Relaxed point defects in In2S3 (I41/amd)

Each is one defect in a periodic cell, named by the atoms that it adds and removes. Nearby atoms may have rearranged, and its site needn't be the most stable one. Unless it was free, the lattice is the bulk crystal's, which may come from another functional.

Nb in place of one In atom (In31NbS48, charge +2), loosely relaxed in r2SCAN:
80
Lattice="-7.6751 -7.6751 0 7.6751 -7.6751 0 -3.8375 -3.8375 16.3348" pbc="T T T"
S -1.861 -13.434 0.035
In 0.024 -11.525 0.005
In 0 -7.685 0.005
S 1.857 -5.757 0.032
S 1.856 -1.927 0
In 0.003 -0.008 0.013
S 1.885 -13.435 0.065
S -1.88 -5.761 0.057
In -3.833 -9.577 1.469
In 3.835 -9.556 1.469
S -0.043 -15.282 2.576
S 0.045 -11.609 2.566
S 0.043 -7.611 2.572
S -0.049 -3.935 2.561
In 1.743 -13.498 2.713
In -1.774 -13.396 2.669
In -1.745 -5.83 2.701
In 1.766 -5.722 2.668
S -3.841 -11.665 2.851
S -3.837 -7.48 2.863
S 3.836 -7.493 2.868
S -3.835 -3.916 2.976
S -2.056 -13.419 5.326
S 2.048 -5.742 5.325
Nb 3.851 -11.162 5.401
In 3.832 -7.683 5.428
S -5.514 -5.665 5.354
S -2.165 -5.663 5.351
In -3.842 -11.338 5.456
S 2.043 -9.709 5.491
In -3.845 -7.794 5.497
S -2.03 -2.032 5.491
S -5.682 -9.57 5.621
S -2.005 -9.567 5.62
In 0.047 -13.434 6.67
In -0.052 -5.756 6.673
S 3.84 -11.472 7.984
S 3.838 -7.845 8.028
S -3.84 -11.495 8.097
S -3.841 -7.734 8.13
S -7.725 -11.443 8.179
S 0.047 -11.442 8.171
In -5.763 -9.604 8.157
In -1.919 -9.602 8.156
S -7.719 -7.755 8.157
S 0.042 -7.756 8.154
In -9.584 -9.629 8.289
In 1.907 -9.63 8.276
In -3.838 -13.458 9.612
In -3.834 -5.781 9.637
S -5.854 -9.601 10.685
S -1.819 -9.598 10.684
S -9.521 -9.607 10.784
S 1.849 -9.603 10.772
In -7.665 -11.385 10.886
In -0.006 -11.381 10.875
In -7.671 -7.815 10.861
In -0.003 -7.811 10.857
S -5.913 -13.461 10.976
S -1.757 -13.458 10.97
S 1.755 -13.418 10.979
S -1.756 -5.744 10.987
S 0.01 -15.188 13.485
S -7.667 -11.697 13.498
S -0.006 -11.688 13.491
S -0.006 -7.509 13.485
In -2.056 -13.446 13.647
In -5.606 -13.458 13.661
In -5.613 -5.75 13.655
In -2.065 -5.758 13.669
S -3.825 -15.279 13.795
S -3.837 -11.62 13.794
S -3.845 -7.589 13.787
S -3.835 -3.92 13.802
In -7.674 -9.601 14.854
In -0.002 -9.592 14.858
S -5.69 -13.443 16.328
S -1.964 -13.439 16.318
In -3.859 -7.683 16.332
S -5.712 -5.76 16.324

Nb in place of one In atom (In31NbS48, atomic moments summing to 1.6 μB), relaxed in r2SCAN:
80
Lattice="-7.6751 -7.6751 0 7.6751 -7.6751 0 -3.8375 -3.8375 16.3348" pbc="T T T"
S -1.804 -13.497 0.012
S 1.803 -13.5 0.003
In -0.002 -11.507 0.018
S -1.879 -5.745 0.02
S 1.878 -5.744 0.019
Nb -0.002 -0.001 -0.001
In -3.878 -9.581 1.466
In 3.867 -9.577 1.469
S -0.003 -15.269 2.526
S -0.003 -7.586 2.533
S 0 -3.929 2.527
S 0.007 -11.619 2.559
In 1.785 -13.452 2.688
In -1.784 -13.448 2.693
In -1.783 -5.75 2.679
In 1.78 -5.753 2.679
S -3.838 -11.673 2.822
S -3.842 -7.502 2.839
S 3.833 -7.504 2.844
S -3.836 -3.997 2.82
S -2.091 -13.427 5.331
S -5.588 -5.752 5.33
S 2.082 -5.752 5.317
S -2.085 -5.75 5.315
In -3.835 -11.369 5.473
In 3.833 -11.369 5.471
In -3.841 -7.801 5.489
In 3.836 -7.805 5.49
S -5.661 -9.59 5.622
S -2.013 -9.583 5.623
S 2.009 -9.587 5.622
S 5.661 -9.591 5.622
In -0.001 -13.435 6.683
In -0.001 -5.76 6.678
S -3.839 -11.462 8.137
S 3.837 -11.461 8.135
S -3.838 -7.73 8.142
S 3.837 -7.728 8.144
S -7.674 -11.465 8.186
S 0.001 -11.463 8.188
In -5.758 -9.597 8.167
In -1.917 -9.595 8.166
In 1.917 -9.593 8.167
S -7.676 -7.727 8.195
S 0.001 -7.725 8.194
In -1.917 -1.92 8.167
In -3.837 -5.755 9.646
In -3.837 -13.43 9.651
S -9.501 -9.599 10.712
S -5.845 -9.603 10.713
S -1.827 -9.604 10.71
S 1.824 -9.601 10.713
In -7.674 -11.385 10.84
In 0 -11.388 10.84
In -7.671 -7.822 10.859
In -0.003 -7.821 10.857
S -5.92 -13.438 11.015
S -1.754 -13.441 11.016
S 1.75 -13.437 11
S -1.748 -5.764 11
S -0.004 -15.193 13.51
S -7.672 -11.684 13.486
S 0.001 -11.686 13.491
S -0.001 -7.518 13.508
In -5.625 -5.734 13.642
In -2.054 -5.741 13.638
In -5.62 -13.437 13.653
In -2.057 -13.439 13.654
S -3.84 -15.26 13.804
S -3.837 -11.602 13.796
S -3.848 -7.566 13.772
S -3.836 -3.921 13.805
In -7.707 -9.612 14.863
In 0.037 -9.609 14.867
S -5.719 -13.446 16.313
S -1.96 -13.445 16.313
In -3.839 -11.514 16.332
In -3.839 -7.682 16.312
S -5.644 -5.69 16.327
S -2.036 -5.691 16.32

Nb in place of one In atom (In31NbS48, charge -2, atomic moments summing to 1.6 μB), loosely relaxed in r2SCAN:
80
Lattice="-7.6751 -7.6751 0 7.6751 -7.6751 0 -3.8375 -3.8375 16.3348" pbc="T T T"
In -0.002 -15.34 0.005
S -1.867 -13.418 0.031
In 0.001 -11.496 0.008
In 0.005 -7.663 0.017
S -1.874 -5.74 0.032
S 1.862 -5.738 0.048
In -0.008 -3.824 0
S 1.865 -13.413 0.056
In -3.826 -9.607 1.486
In 3.861 -9.647 1.526
S -0.011 -15.258 2.546
S -0.005 -3.896 2.546
S -0.025 -11.587 2.55
S -0.01 -7.573 2.556
In -1.788 -13.426 2.698
In 1.777 -13.42 2.713
In -1.795 -5.732 2.699
In 1.765 -5.734 2.707
S -3.842 -11.69 2.844
S -3.845 -7.527 2.813
S 3.83 -7.501 2.799
S -3.845 -4.016 2.942
S -2.069 -13.448 5.328
S -5.556 -5.777 5.326
S -2.115 -5.773 5.326
S 2.067 -5.77 5.327
In -3.83 -7.867 5.435
In 3.845 -7.892 5.413
Nb 3.83 -11.482 5.528
In -3.836 -11.424 5.503
S 2.05 -9.69 5.621
S 5.624 -9.701 5.613
S -5.668 -9.64 5.609
S -2.002 -9.646 5.604
In 0.033 -13.418 6.668
In -0.027 -5.744 6.668
S 3.833 -11.444 8.1
S -3.841 -7.753 8.117
S 3.836 -7.715 8.107
S -7.67 -11.466 8.209
S -0.018 -11.464 8.212
S -3.84 -11.45 8.151
In -5.771 -9.596 8.154
In -1.919 -9.599 8.158
In 1.918 -9.577 8.155
In 5.744 -9.585 8.151
S -7.674 -7.726 8.186
S -0.012 -7.726 8.187
In -3.838 -13.457 9.633
In -3.839 -5.748 9.593
S -9.506 -9.573 10.72
S -5.86 -9.573 10.707
S -1.828 -9.575 10.718
S 1.819 -9.569 10.715
In -7.686 -7.787 10.842
In -0.007 -7.786 10.847
In -7.688 -11.357 10.859
In 0 -11.357 10.862
S -5.921 -13.414 11.006
S -1.756 -13.414 11.012
S 1.767 -13.415 10.991
S -1.768 -5.739 10.997
S 0.018 -15.164 13.488
S -7.662 -11.679 13.49
S 0.015 -11.681 13.492
S 0.009 -7.487 13.491
In -5.599 -13.425 13.628
In -2.039 -5.751 13.649
In -5.596 -5.75 13.621
In -2.033 -13.431 13.662
S -3.819 -15.259 13.788
S -3.815 -11.592 13.804
S -3.82 -7.585 13.782
S -3.818 -3.912 13.791
In -7.692 -9.583 14.845
In -0.015 -9.585 14.848
S -5.704 -13.423 16.288
S -1.956 -13.428 16.321
S -5.707 -5.752 16.289
S -1.963 -5.749 16.305

Nb in place of one In atom (In31NbS48, charge -1, atomic moments summing to 2.3 μB), loosely relaxed in r2SCAN:
80
Lattice="-7.6751 -7.6751 0 7.6751 -7.6751 0 -3.8375 -3.8375 16.3348" pbc="T T T"
In 0.001 -15.341 0.009
S -1.868 -13.422 0.019
S 1.874 -13.416 0.025
In 0.001 -11.505 0.006
In -0.001 -7.671 0.009
S -1.869 -5.743 0.03
S 1.862 -5.748 0.023
In -3.841 -9.605 1.477
In 3.842 -9.643 1.514
S 0.003 -15.264 2.544
S -0.012 -11.589 2.543
S 0.006 -7.566 2.543
S 0.015 -3.912 2.533
In -1.775 -13.431 2.691
In 1.787 -13.424 2.695
In -1.788 -5.736 2.702
In 1.787 -5.742 2.692
S -3.829 -11.68 2.843
S -3.838 -7.538 2.817
S 3.842 -7.509 2.804
S -3.841 -4.002 2.942
S -2.073 -13.436 5.314
S -5.555 -5.772 5.316
S -2.118 -5.77 5.321
S 2.074 -5.759 5.316
In 3.84 -7.871 5.441
Nb 3.834 -11.477 5.527
In -3.836 -11.407 5.505
In -3.836 -7.858 5.456
S 2.056 -9.68 5.635
S 5.62 -9.68 5.636
S -5.675 -9.631 5.612
S -1.997 -9.631 5.615
In 0.029 -13.42 6.654
In -0.023 -5.747 6.658
S 3.838 -11.444 8.11
S -3.838 -7.736 8.138
S 3.837 -7.704 8.135
In -1.918 -17.25 8.162
S -7.66 -11.472 8.199
S -3.841 -11.46 8.16
S -0.013 -11.472 8.201
In -5.762 -9.595 8.156
In -1.916 -9.598 8.157
In 1.921 -9.577 8.166
S -7.662 -7.714 8.182
S -0.014 -7.719 8.185
In -3.838 -5.738 9.61
In -3.837 -13.445 9.654
S -9.505 -9.579 10.719
S -5.85 -9.584 10.707
S -1.829 -9.583 10.706
S 1.821 -9.578 10.723
In -7.683 -11.362 10.841
In 0.001 -11.365 10.843
In -7.677 -7.798 10.832
In -0.006 -7.797 10.835
S -5.927 -13.417 11.018
S -1.75 -13.419 11.023
S 1.761 -13.42 11.004
S -1.762 -5.744 11.006
S 0 -15.183 13.485
S -7.674 -11.666 13.488
S -0.003 -11.666 13.49
S -0.002 -7.506 13.487
In -5.616 -13.426 13.643
In -2.054 -5.752 13.644
In -5.623 -5.747 13.64
In -2.052 -13.431 13.658
S -3.836 -15.258 13.792
S -3.834 -11.596 13.8
S -3.843 -7.573 13.783
S -3.838 -3.924 13.798
In -7.671 -9.586 14.854
In -0.004 -9.588 14.858
S -5.71 -13.43 16.297
S -1.965 -13.431 16.313
In -3.845 -7.664 16.33
S -5.708 -5.751 16.302
S -1.97 -5.749 16.297

Nb in place of one In atom (In31NbS48, charge +1, atomic moments summing to 0.9 μB), loosely relaxed in r2SCAN:
80
Lattice="-7.6751 -7.6751 0 7.6751 -7.6751 0 -3.8375 -3.8375 16.3348" pbc="T T T"
In -0.001 -11.492 0.005
Nb -7.661 -7.673 0.001
In 0.003 -7.673 -0.002
S -1.878 -5.741 0.025
S 1.88 -5.74 0.026
S 1.8 -1.852 0.003
In -3.855 -9.572 1.472
In 3.861 -9.573 1.468
S -0.01 -15.334 2.459
S 0.003 -11.685 2.55
S 0 -7.577 2.531
S 0.001 -3.92 2.533
In 1.82 -13.45 2.683
In -1.827 -13.44 2.681
In -1.779 -5.741 2.693
In 1.777 -5.744 2.693
S -3.846 -11.662 2.816
S -3.858 -7.495 2.836
S 3.855 -7.495 2.832
S -3.831 -3.989 2.814
S -2.082 -13.433 5.307
S -5.595 -5.762 5.308
S -2.091 -5.754 5.315
S 2.088 -5.752 5.315
In -3.843 -11.367 5.485
In 3.842 -11.368 5.479
In -3.846 -7.807 5.509
In 3.843 -7.805 5.502
S -5.671 -9.59 5.621
S -2.018 -9.588 5.618
S 2.017 -9.587 5.613
S 5.667 -9.588 5.619
In -0.002 -13.436 6.68
In -0.001 -5.76 6.679
S -3.837 -11.464 8.138
S 3.835 -11.465 8.133
S 3.838 -7.727 8.144
S -7.676 -11.464 8.185
S 0.001 -11.462 8.18
In -5.758 -9.597 8.17
In -1.918 -9.595 8.166
In 1.919 -9.594 8.161
S -7.675 -7.725 8.196
S -3.84 -7.728 8.153
S -0.001 -7.726 8.194
In -1.919 -1.921 8.165
In -3.839 -13.432 9.652
In -3.84 -5.752 9.651
S -9.508 -9.601 10.712
S -5.855 -9.602 10.717
S -1.82 -9.601 10.714
S 1.831 -9.601 10.71
In -7.682 -11.383 10.827
In 0.006 -11.384 10.825
In -7.682 -7.821 10.848
In 0.005 -7.823 10.849
S -5.928 -13.436 11.015
S -1.749 -13.436 11.016
S 1.754 -13.43 11.023
S -1.758 -5.755 11.023
S -0.01 -15.202 13.515
S -7.697 -11.696 13.497
S 0.014 -11.693 13.496
S 0.006 -7.525 13.517
In -5.618 -13.447 13.638
In -2.062 -13.444 13.638
In -2.021 -5.744 13.645
In -5.666 -5.749 13.651
S -3.838 -15.268 13.8
S -3.842 -11.611 13.801
S -3.839 -7.508 13.784
S -3.848 -3.863 13.874
In -7.691 -9.618 14.858
In 0.023 -9.617 14.861
S -5.634 -17.333 16.333
S -2.038 -17.335 16.327
S -5.714 -13.447 16.307
S -1.959 -13.446 16.306
In -3.84 -7.695 16.329
S -5.634 -5.69 16.332

Nb in place of one In atom (In31NbS48, charge +2), relaxed in HSE06:
80
Lattice="-7.6751 -7.6751 0 7.6751 -7.6751 0 -3.8375 -3.8375 16.3348" pbc="T T T"
S -1.866 -13.436 0.029
In 0.022 -11.527 0.008
S -1.854 -9.606 -0.001
In 0.002 -7.687 0.002
S 1.862 -5.758 0.024
In -0.021 -3.847 0.001
S 1.857 -1.927 0.002
In 0 -0.01 0.009
S 1.885 -13.44 0.057
S -1.878 -5.765 0.052
In -3.836 -9.576 1.476
In 3.834 -9.554 1.483
S 0.046 -7.596 2.549
S -0.047 -3.956 2.545
S -0.045 -15.268 2.553
S 0.046 -11.63 2.55
In 1.746 -13.504 2.702
In -1.776 -13.396 2.66
In -1.745 -5.833 2.695
In 1.772 -5.722 2.656
S -3.84 -11.665 2.859
S -3.836 -7.475 2.871
S 3.837 -7.49 2.878
S -3.835 -3.91 3.001
S -2.054 -13.422 5.324
S 2.047 -5.744 5.322
S -5.501 -5.649 5.349
S -2.177 -5.648 5.347
Nb 3.851 -11.141 5.404
In 3.83 -7.675 5.436
In -3.841 -11.341 5.464
S 2.057 -9.724 5.496
In -3.845 -7.788 5.507
S -2.045 -2.047 5.493
S -5.664 -9.571 5.636
S -2.021 -9.568 5.636
In 0.055 -13.432 6.668
In -0.059 -5.752 6.669
S 3.839 -11.474 7.984
S 3.839 -7.852 8.024
S -3.84 -11.499 8.106
S -7.73 -7.758 8.149
S 0.052 -7.755 8.145
S -3.84 -7.73 8.137
S -7.726 -11.442 8.174
S 0.048 -11.442 8.168
In -5.762 -9.601 8.156
In -1.919 -9.6 8.154
In -9.589 -9.637 8.292
In 1.911 -9.636 8.28
In -3.838 -13.459 9.618
In -3.834 -5.779 9.639
S -5.865 -9.6 10.668
S -1.806 -9.598 10.665
S -9.505 -9.603 10.774
S 1.831 -9.601 10.765
In -0.004 -7.81 10.849
In -7.665 -11.384 10.879
In -0.006 -11.382 10.87
In -7.669 -7.814 10.854
S -5.916 -13.459 10.981
S -1.755 -13.459 10.976
S 1.753 -13.42 10.985
S -1.752 -5.745 10.991
S 0.009 -15.188 13.478
S -7.668 -11.697 13.49
S -0.006 -11.69 13.483
S -0.007 -7.506 13.476
In -5.615 -13.454 13.671
In -2.053 -13.447 13.657
In -5.618 -5.751 13.663
In -2.062 -5.758 13.675
S -3.829 -15.258 13.816
S -3.837 -11.639 13.808
S -3.846 -7.57 13.808
S -3.837 -3.94 13.815
In -0.001 -9.592 14.85
In -7.672 -9.602 14.853
S -1.961 -13.439 16.325
S -5.717 -5.761 16.329

Nb in place of one In atom (In31NbS48, charge +1, atomic moments summing to 0.8 μB), relaxed in HSE06:
80
Lattice="-7.6751 -7.6751 0 7.6751 -7.6751 0 -3.8375 -3.8375 16.3348" pbc="T T T"
In 0.003 -15.344 0.018
S -1.865 -13.428 0.036
In 0.017 -11.514 0.02
S 1.867 -5.754 0.008
S -1.871 -5.748 0.024
S 1.889 -13.424 0.061
In -3.838 -9.585 1.484
In 3.837 -9.601 1.503
S 0.003 -7.556 2.531
S 0.002 -3.929 2.524
S -0.017 -15.251 2.554
S 0.029 -11.619 2.555
In 1.779 -5.736 2.647
In 1.773 -13.459 2.721
In -1.774 -13.411 2.684
In -1.776 -5.747 2.663
S -3.835 -11.676 2.857
S -3.841 -7.492 2.861
S 3.834 -7.509 2.867
S -3.804 -3.934 2.997
S -2.091 -13.473 5.321
S -2.134 -5.693 5.325
S 2.042 -5.749 5.314
In 3.748 -7.772 5.44
S -5.515 -5.675 5.351
In -3.844 -11.38 5.482
Nb 4.07 -11.251 5.504
In -3.897 -7.817 5.482
S -1.939 -2.018 5.524
S 2.115 -9.731 5.609
S -5.686 -9.614 5.635
S -2.052 -9.577 5.636
In 0.03 -13.446 6.654
In -0.043 -5.743 6.683
S 3.803 -11.465 8.037
S -3.869 -11.492 8.122
In 1.851 -9.616 8.148
S 3.857 -7.798 8.059
S -3.857 -7.727 8.124
S -0.03 -11.482 8.172
S -7.736 -11.442 8.191
In -5.783 -9.596 8.158
In -1.951 -9.607 8.159
S -7.725 -7.759 8.161
S -0.007 -7.727 8.162
In 5.725 -9.621 8.28
In -3.82 -13.465 9.622
In -3.822 -5.766 9.627
S -5.858 -9.594 10.678
S -1.821 -9.598 10.673
S 1.811 -9.597 10.665
In -0.007 -11.381 10.836
S -9.496 -9.601 10.774
In -7.666 -7.809 10.848
In -0.007 -7.813 10.836
In -7.657 -11.38 10.873
S -5.909 -13.453 10.989
S -1.749 -13.452 11.001
S 1.764 -13.42 10.988
S -1.748 -5.748 10.999
S 0.011 -15.18 13.48
S -7.661 -11.688 13.49
S -0.001 -11.677 13.47
S 0.002 -7.511 13.471
In -5.61 -13.461 13.66
In -2.048 -13.449 13.667
In -5.619 -5.732 13.658
In -2.051 -5.743 13.663
S -3.825 -15.263 13.824
S -3.836 -11.64 13.806
S -3.84 -7.547 13.802
S -3.83 -3.93 13.823
In 0.011 -9.594 14.848
In -7.68 -9.591 14.85
S -5.699 -13.44 16.326
S -1.962 -13.431 16.329
In -3.842 -11.515 16.333
In -3.843 -7.663 16.328
S -5.713 -5.747 16.324
S -1.97 -5.749 16.32

Nb in place of one In atom (In31NbS48, atomic moments summing to 1.6 μB), relaxed in HSE06:
80
Lattice="-7.6751 -7.6751 0 7.6751 -7.6751 0 -3.8375 -3.8375 16.3348" pbc="T T T"
In -0.001 -15.344 0.003
S -1.864 -13.421 0.02
S 1.878 -13.422 0.033
In 0.011 -11.505 0.006
In 0 -7.669 0.004
S -1.877 -5.747 0.032
S 1.863 -5.745 0.017
In -0.013 -3.829 0.002
In -3.84 -9.585 1.482
In 3.839 -9.599 1.508
S -0.004 -15.243 2.53
S 0.011 -11.616 2.535
S 0.007 -7.565 2.531
S -0.013 -3.941 2.534
In -1.782 -13.421 2.678
In 1.784 -13.437 2.689
In -1.784 -5.761 2.691
In 1.785 -5.743 2.673
S 3.837 -7.491 2.832
S -3.839 -11.668 2.85
S -3.835 -7.495 2.851
S -3.839 -3.946 2.967
S -2.082 -13.437 5.312
S 2.086 -5.766 5.312
S -5.554 -5.749 5.329
S -2.119 -5.743 5.339
Nb 3.84 -11.461 5.531
In -3.833 -11.394 5.499
In -3.847 -7.834 5.493
In 3.829 -7.846 5.452
S 2.069 -9.678 5.62
S 5.593 -9.664 5.626
S -5.657 -9.617 5.637
S -2.023 -9.604 5.638
In 0.012 -13.424 6.662
In -0.008 -5.749 6.666
In -1.906 -17.247 8.142
S -3.836 -11.475 8.149
S 3.845 -11.484 8.078
In 1.907 -9.58 8.144
S -3.84 -7.742 8.145
S 3.832 -7.731 8.124
S -7.68 -11.465 8.186
S 0.007 -11.465 8.184
In -5.759 -9.607 8.164
In -1.918 -9.602 8.164
S -7.666 -7.717 8.177
S -0.004 -7.721 8.176
In -3.837 -5.762 9.628
In -3.836 -13.451 9.652
S -9.497 -9.594 10.669
S -5.869 -9.597 10.689
S -1.805 -9.595 10.688
S 1.825 -9.598 10.673
In -7.685 -11.376 10.838
In 0.009 -11.376 10.837
In -7.68 -7.809 10.834
In 0.008 -7.811 10.832
S -5.925 -13.433 11.016
S -1.748 -13.43 11.017
S 1.758 -13.429 11.008
S -1.757 -5.756 11.007
S 0.001 -15.183 13.476
S -7.678 -11.674 13.48
S 0.002 -11.67 13.48
S 0 -7.507 13.476
In -5.622 -13.432 13.659
In -2.048 -13.429 13.663
In -2.055 -5.753 13.655
In -5.624 -5.746 13.656
S -3.832 -15.239 13.811
S -3.838 -11.619 13.811
S -3.844 -7.559 13.807
S -3.835 -3.937 13.811
In -7.674 -9.589 14.847
In 0.001 -9.587 14.852
S -5.704 -13.427 16.318
S -1.963 -13.425 16.321
S -5.713 -5.75 16.317
S -1.973 -5.753 16.315

Nb in place of one In atom (In31NbS48, charge -1, atomic moments summing to 2.3 μB), relaxed in HSE06:
80
Lattice="-7.6751 -7.6751 0 7.6751 -7.6751 0 -3.8375 -3.8375 16.3348" pbc="T T T"
In 0 -15.345 0.002
S -1.868 -13.426 0.012
S 1.873 -13.423 0.016
In 0.003 -11.508 0.001
In 0.002 -7.671 0.003
S -1.87 -5.751 0.02
S 1.867 -5.748 0.012
In -3.842 -9.604 1.483
In 3.841 -9.641 1.518
S 0.006 -15.24 2.519
S -0.013 -11.608 2.521
S -0.003 -7.553 2.519
S 0.017 -3.931 2.516
In -1.782 -13.434 2.684
In 1.795 -13.415 2.689
In 1.79 -5.751 2.682
In -1.794 -5.73 2.695
S -3.835 -11.686 2.845
S -3.838 -7.533 2.83
S 3.841 -7.514 2.819
S -3.839 -4.002 2.941
S -2.083 -13.439 5.311
S -5.554 -5.755 5.309
S -2.12 -5.755 5.311
S 2.083 -5.761 5.312
Nb 3.838 -11.488 5.525
In -3.837 -11.407 5.512
In 3.837 -7.887 5.463
In -3.837 -7.834 5.472
S -5.652 -9.621 5.636
S -2.023 -9.621 5.636
S 2.067 -9.674 5.657
S 5.609 -9.672 5.657
In 0.027 -13.426 6.652
In -0.026 -5.751 6.653
S 3.837 -11.45 8.099
S -3.838 -7.726 8.147
S -7.662 -11.473 8.191
S -3.84 -11.46 8.164
S -0.014 -11.475 8.192
In -5.761 -9.592 8.161
In -1.915 -9.593 8.16
In 1.927 -9.581 8.156
In 5.748 -9.579 8.154
S -7.662 -7.712 8.188
S -0.013 -7.713 8.189
S 3.836 -7.694 8.155
In -3.84 -5.725 9.611
In -3.836 -13.435 9.665
S -9.487 -9.58 10.694
S -5.857 -9.59 10.694
S -1.818 -9.592 10.691
S 1.806 -9.58 10.697
In -7.681 -11.365 10.83
In 0.004 -11.369 10.83
In -7.67 -7.803 10.827
In -0.009 -7.802 10.829
S -5.929 -13.42 11.031
S -1.746 -13.421 11.034
S 1.758 -13.423 11.015
S -1.76 -5.745 11.013
S 0.002 -15.18 13.481
S -7.677 -11.668 13.481
S 0.001 -11.669 13.482
S -0.004 -7.504 13.481
In -2.054 -5.753 13.649
In -5.623 -13.426 13.656
In -2.047 -13.43 13.667
In -5.625 -5.749 13.654
S -3.836 -15.238 13.806
S -3.834 -11.617 13.812
S -3.842 -7.562 13.8
S -3.839 -3.939 13.81
In -7.672 -9.587 14.849
In 0 -9.588 14.849
S -5.708 -13.431 16.307
S -1.965 -13.432 16.321
In -3.846 -7.668 16.33
S -5.711 -5.752 16.313
S -1.969 -5.755 16.301

Nb in place of one In atom (In31NbS48, charge -2, atomic moments summing to 1.6 μB), relaxed in HSE06:
80
Lattice="-7.6751 -7.6751 0 7.6751 -7.6751 0 -3.8375 -3.8375 16.3348" pbc="T T T"
In -0.002 -15.338 0.01
S -1.875 -13.423 0.023
S 1.87 -13.42 0.042
In 0.001 -11.506 0.012
In 0.004 -7.665 0.01
S -1.876 -5.75 0.03
S 1.865 -5.74 0.045
In -0.013 -3.829 0.002
In -3.829 -9.605 1.492
In 3.857 -9.643 1.526
S -0.01 -15.245 2.533
S -0.024 -11.599 2.54
S -0.015 -7.562 2.531
S 0.002 -3.913 2.531
In -1.792 -13.429 2.688
In 1.781 -13.416 2.702
In -1.8 -5.728 2.696
In 1.77 -5.743 2.704
S -3.845 -11.693 2.847
S -3.843 -7.525 2.827
S 3.832 -7.505 2.814
S -3.846 -4.019 2.928
S -2.08 -13.445 5.319
S -5.562 -5.767 5.316
S -2.117 -5.77 5.32
S 2.079 -5.765 5.323
In 3.842 -7.901 5.434
Nb 3.836 -11.496 5.517
In -3.834 -11.416 5.51
In -3.834 -7.849 5.452
S 2.063 -9.678 5.648
S 5.614 -9.681 5.641
S -5.654 -9.631 5.624
S -2.018 -9.631 5.62
In 0.026 -13.425 6.66
In -0.026 -5.747 6.659
S 3.834 -11.437 8.092
S -3.834 -7.738 8.129
S 3.838 -7.71 8.129
S -7.663 -11.47 8.199
S -3.84 -11.454 8.158
S -0.016 -11.472 8.199
In -5.765 -9.59 8.157
In -1.917 -9.597 8.16
In 1.916 -9.575 8.155
In 5.748 -9.583 8.152
S -7.666 -7.716 8.188
S -0.021 -7.713 8.187
In -3.835 -13.449 9.642
In -3.84 -5.729 9.59
S -9.497 -9.575 10.705
S -5.86 -9.587 10.697
S -1.821 -9.586 10.705
S 1.812 -9.575 10.704
In -7.689 -11.359 10.846
In 0.003 -11.361 10.847
In -7.679 -7.796 10.835
In -0.007 -7.794 10.836
S -5.921 -13.415 11.013
S -1.751 -13.419 11.018
S 1.765 -13.421 10.997
S -1.764 -5.745 10.994
S 0.013 -15.162 13.48
S -7.665 -11.681 13.481
S 0.016 -11.683 13.482
S 0.009 -7.485 13.48
In -5.609 -13.425 13.639
In -5.609 -5.753 13.631
In -2.034 -5.752 13.649
In -2.027 -13.429 13.668
S -3.819 -15.239 13.811
S -3.817 -11.612 13.815
S -3.821 -7.565 13.802
S -3.822 -3.937 13.815
In -7.687 -9.584 14.837
In -0.017 -9.584 14.836
S -5.705 -13.427 16.298
S -1.959 -13.43 16.327
S -1.965 -5.754 16.305
S -5.709 -5.748 16.299
